Relaxed structures: Au3Sr on amorphous HfSiO4

The learned potential PET-MAD made the oxide and the electrode by melting and quenching. DFT then relaxed the atoms toward forces of 0.1 eV/Å.

A periodic stack of oxide and electrode (Au34Hf19O76Si19Sr11), relaxed in r2SCAN:
159
Lattice="10.5 0 0 0 10.5 0 0 0 25.7147" pbc="T T T"
Si 4.534 5.571 0.069
Si 9.273 6.785 0.067
O 6.181 1.24 0.247
Si 1.658 7.505 0.229
O 8.874 8.373 0.34
Hf 6.107 3.356 0.394
O 9.433 0.719 0.465
O 3.798 0.328 0.627
O 4.982 6.991 0.581
O 5.947 9.31 0.754
O 1.458 8.893 1.038
Si 5.301 0.227 1.197
O 4.215 4.39 1.167
Hf 1.934 0.431 1.363
O 2.352 6.596 1.398
O 9.035 6.231 1.596
Si 5.565 8.009 1.653
O 0.339 4.162 1.884
Hf 2.249 3.753 2.001
Si 9.272 0.935 2.091
O 6.85 4.321 2.078
O 6.871 7.612 2.479
O 8.328 10.179 2.506
O 8.8 2.391 2.576
Hf 8.674 8.27 2.625
O 4.345 8.42 2.628
O 0.245 0.559 2.726
O 2.478 1.918 2.729
Hf 9.108 4.405 2.73
O 5.376 0.515 2.757
Hf 2.331 7.842 3.016
O 2.522 9.854 3.306
Si 6.078 4.598 3.516
O 5.132 5.937 3.549
O 0.308 7.999 3.48
O 5.21 3.284 3.886
O 2.32 4.504 3.856
Hf 4.57 9.99 4.247
O 9.931 5.231 4.331
Hf 1.458 0.818 4.454
O 7.332 4.852 4.519
O 3.161 7.229 4.733
O 8.685 8.507 4.694
Si 4.765 6.867 4.86
Si 10.285 8.451 5.006
O 0.979 2.582 5.147
O 5.478 8.327 5.066
O 3.316 0.807 5.258
Si 1.946 3.875 5.303
O 5.813 0.528 5.425
O 0.457 9.848 5.429
Hf 4.873 2.33 5.565
Si 10.222 5.643 5.86
O 0.056 7.241 6.039
O 5.207 5.949 6.128
O 3.292 3.528 6.151
O 1.159 4.956 6.287
O 6.296 3.196 6.562
Hf 6.961 4.99 6.644
Sr 7.222 9.494 6.63
O 8.998 5.261 6.856
Sr 3.316 5.543 7.792
Au 6.454 6.888 8.991
Au 7.208 1.585 9.254
Au 6.385 4.213 9.324
Sr 9.304 5.392 9.547
Au 8.896 9.931 9.547
Au 6.024 9.549 9.579
Au 1.377 3.576 9.733
Sr 2.04 0.226 9.774
Au 9.855 1.941 9.866
Au 3.823 7.96 9.854
Au 0.26 8.159 10.301
Au 4.815 1.627 10.507
Au 3.845 4.171 10.56
Au 1.995 6.112 10.756
Au 7.904 7.844 11.221
Au 10.386 0.007 12.142
Au 6.083 3.688 12.096
Au 4.149 10.012 12.105
Sr 7.277 0.757 12.437
Au 8.195 5.181 12.586
Sr 5.145 6.767 12.612
Au 2.119 8.259 12.6
Sr 0.794 3.334 12.726
Au 10.475 6.565 12.718
Au 4.127 2.039 13.239
Au 8.802 8.658 13.691
Au 1.871 0.507 14.008
Au 6.239 3.626 14.839
Au 3.767 9.096 14.817
Au 9.582 0.705 14.867
Au 3.392 3.916 15.105
Au 9.121 3.405 15.171
Au 8.88 6.167 15.208
Au 6.551 8.927 15.165
Au 0.929 5.129 15.485
Sr 0.737 8.306 15.506
Au 6.884 1.058 15.662
Au 6.191 6.293 15.671
Au 3.382 6.536 15.705
Au 4.017 1.281 16.036
Sr 1.149 2.284 16.806
Sr 4.904 8.952 17.726
Sr 7.072 3.495 17.771
Si 3.964 1.703 18.367
O 4.879 2.997 18.943
O 2.4 1.876 18.958
O 4.673 0.425 19.187
O 3.263 8.787 19.698
O 7.342 2.721 20.142
O 1.59 6.707 20.265
O 4.255 6.503 20.511
O 1.352 4.137 20.622
Si 2.946 7.5 20.574
O 10.207 1.79 20.712
Hf 1.627 2.164 20.877
Hf 5.465 2.944 20.899
Hf 3.978 10.277 21
O 3.869 1.805 21.213
Si 1.083 5.542 21.301
O 8.127 10.264 21.343
O 5.676 9.306 21.442
Hf 8.433 1.718 21.488
O 6.585 5.391 21.474
O 1.917 0.085 21.564
O 10.071 5.86 21.743
Si 5.067 5.84 21.763
O 4.41 4.344 22.033
Si 7.151 9.226 22.105
O 7.767 7.746 22.243
O 2.761 8.066 22.156
O 6.285 1.71 22.341
Hf 8.314 5.855 22.581
O 2.096 5.683 22.671
O 1.902 2.633 22.822
O 8.537 3.685 22.776
O 4.69 6.774 23.029
O 3.928 10.376 23.27
Si 3.07 6.871 23.408
Hf 1.856 9.921 23.402
O 8.767 1.344 23.616
Hf 3.163 3.718 23.692
O 10.443 9.415 23.747
O 7.033 9.806 23.71
Hf 5.483 0.837 23.917
Si 8.887 2.89 24.158
O 4.679 2.608 24.435
O 8.524 6.113 24.537
O 2.457 7.982 24.534
O 10.374 3.091 24.702
O 3.294 5.698 24.706
Hf 8.897 10.014 24.706
O 1.56 0.82 24.871
O 5.78 4.937 24.977
O 7.864 3.243 25.33
O 0.355 6.75 25.408
Si 1.023 2.305 25.532
O 2.221 3.454 25.468

A periodic stack of oxide and electrode (Au34Hf19O76Si19Sr11), relaxed in r2SCAN:
159
Lattice="10.5 0 0 0 10.5 0 0 0 25.8664" pbc="T T T"
O 9.443 3.524 0.017
Hf 1.94 9.379 -0.002
O 4.05 9.987 0.021
Si 9.085 8.908 0.178
O 2.055 3.182 0.419
O 8.665 10.473 0.473
Hf 7.699 4.197 0.59
O 5.872 7.83 0.61
O 1.5 0.453 0.956
O 4.505 1.837 1.014
Hf 0.277 4.367 1.158
O 2.88 7.907 1.257
O 7.352 2.226 1.479
O 8.898 8.011 1.482
Si 7.783 0.641 1.633
Hf 4.91 9.036 1.824
O 5.928 4.442 1.871
O 8.946 5.116 1.89
Hf 2.309 1.921 1.98
O 6.325 10.473 1.971
O 0.829 6.292 2.24
O 0.657 2.936 2.596
Si 2.06 7.318 2.559
Hf 5.564 2.486 2.717
O 3.465 10.227 2.745
O 8.658 0.531 3.009
Hf 9.34 6.799 2.989
O 1.318 8.706 3.144
O 3.655 3.052 3.162
Hf 5.645 5.717 3.471
O 5.389 7.967 3.451
O 7.403 6.445 3.64
O 3.141 6.7 3.622
Si 2.27 9.914 3.808
O 1.77 0.989 3.975
O 8.758 8.528 4.059
O 6.337 3.888 4.278
Si 8.771 10.117 4.334
O 5.221 1.45 4.401
O 8.75 2.835 4.662
Hf 0.068 2.111 4.782
O 9.876 5.965 4.754
Hf 6.923 7.984 5.126
O 10.021 0.146 5.176
Hf 3.44 2.491 5.207
O 1.544 3.423 5.197
O 2.718 9.307 5.202
O 7.442 10.111 5.3
Si 7.456 3.411 5.423
O 5.473 6.362 5.446
Hf 3.791 7.642 5.422
O 5.325 8.948 6.014
O 3.776 4.113 6.158
Si 9.135 5.882 6.189
Hf 5.752 0.525 6.285
O 7.905 4.75 6.267
O 6.694 2.41 6.424
O 8.285 7.276 6.457
O 2.63 6.641 6.58
O 3.89 1.166 6.653
Hf 1.79 4.876 6.67
O 10.312 5.458 7.223
Au 0.271 2.111 7.602
Sr 5.541 4.763 7.72
Sr 9.267 9.706 7.701
Sr 3.018 0.591 8.901
Au 6.391 10.4 8.877
Au 2.351 3.957 9.06
Au 7.437 2.42 9.495
Sr 9.748 4.717 9.622
Au 7.567 7.379 9.718
Au 4.927 8.075 9.665
Au 2.277 7.731 9.884
Au 9.925 1.223 10.085
Au 10.198 7.969 10.194
Au 4.629 2.759 10.477
Au 4.035 5.645 10.538
Au 6.697 4.753 10.884
Au 8.09 9.865 11.113
Au 1.532 2.712 11.27
Au 5.09 10.328 11.407
Sr 7.207 2.148 12.641
Sr 0.796 10.267 12.596
Sr 1.653 5.899 12.707
Sr 6.132 7.438 12.681
Au 8.646 5.006 12.82
Au 3.583 1.613 12.857
Au 9.511 7.66 12.873
Au 4.613 4.425 12.992
Au 10.352 2.893 13.394
Au 3.802 9.55 13.812
Au 8.161 9.881 13.848
Au 4.914 2.576 15.138
Au 9.26 6.22 15.249
Au 2.774 4.437 15.312
Au 10.006 0.866 15.392
Au 2.156 1.72 15.45
Au 7.269 4.098 15.45
Au 3.982 7.255 15.491
Au 6.009 9.346 15.594
Au 1.637 9.497 15.681
Au 7.262 1.339 15.791
Au 1.343 6.765 15.8
Au 6.655 6.733 15.915
Sr 10.307 3.688 16.535
Sr 8.977 8.806 16.919
Sr 4.903 4.709 17.462
O 0.585 4.907 18.786
O 8.586 4.325 19.118
O 7.825 9.698 19.134
O 3.197 3.699 19.235
O 8.981 7.002 19.181
Si 9.654 5.527 19.431
O 6.077 3.646 19.706
O 5.591 0.832 19.759
Si 1.894 4.542 19.773
O 8.028 1.826 19.864
Si 7.16 0.447 19.952
Si 7.657 3.397 20.084
O 2.381 5.981 20.34
Hf 4.592 2.483 20.358
Hf 7.999 8.21 20.554
O 1.292 3.633 20.996
O 9.988 5.51 20.99
O 6.337 7.396 21.207
O 2.242 8.475 21.242
O 7.395 10.224 21.477
O 2.654 1.501 21.553
O 7.95 3.775 21.638
Si 2.397 6.924 21.656
O 9.328 7.839 21.949
O 3.748 3.691 21.981
O 5.713 2.086 22.109
Si 2.244 3 22.127
Hf 2.778 10.076 22.235
Si 10.011 6.408 22.322
O 3.893 6.725 22.317
Si 5.503 6.819 22.482
O 4.665 9.803 22.498
O 1.121 6.537 22.646
O 6.129 5.273 22.683
Hf 6.15 0.372 22.994
Si 7.666 4.592 23.012
O 8.934 5.579 23.277
O 1.704 3.232 23.612
Hf 5.02 3.503 23.611
O 5.87 7.569 23.849
O 2.072 9.869 23.939
O 7.076 3.58 24.176
O 4.245 1.749 24.261
O 3.739 4.519 24.672
Si 2.188 4.115 24.948
O 8.018 8.378 24.92
O 6.268 0.559 24.974
Si 6.762 7.379 25.225
O 1.17 5.263 25.388
O 7.218 5.853 25.433
O 0.1 8.776 25.544
Si 4.769 0.901 25.569
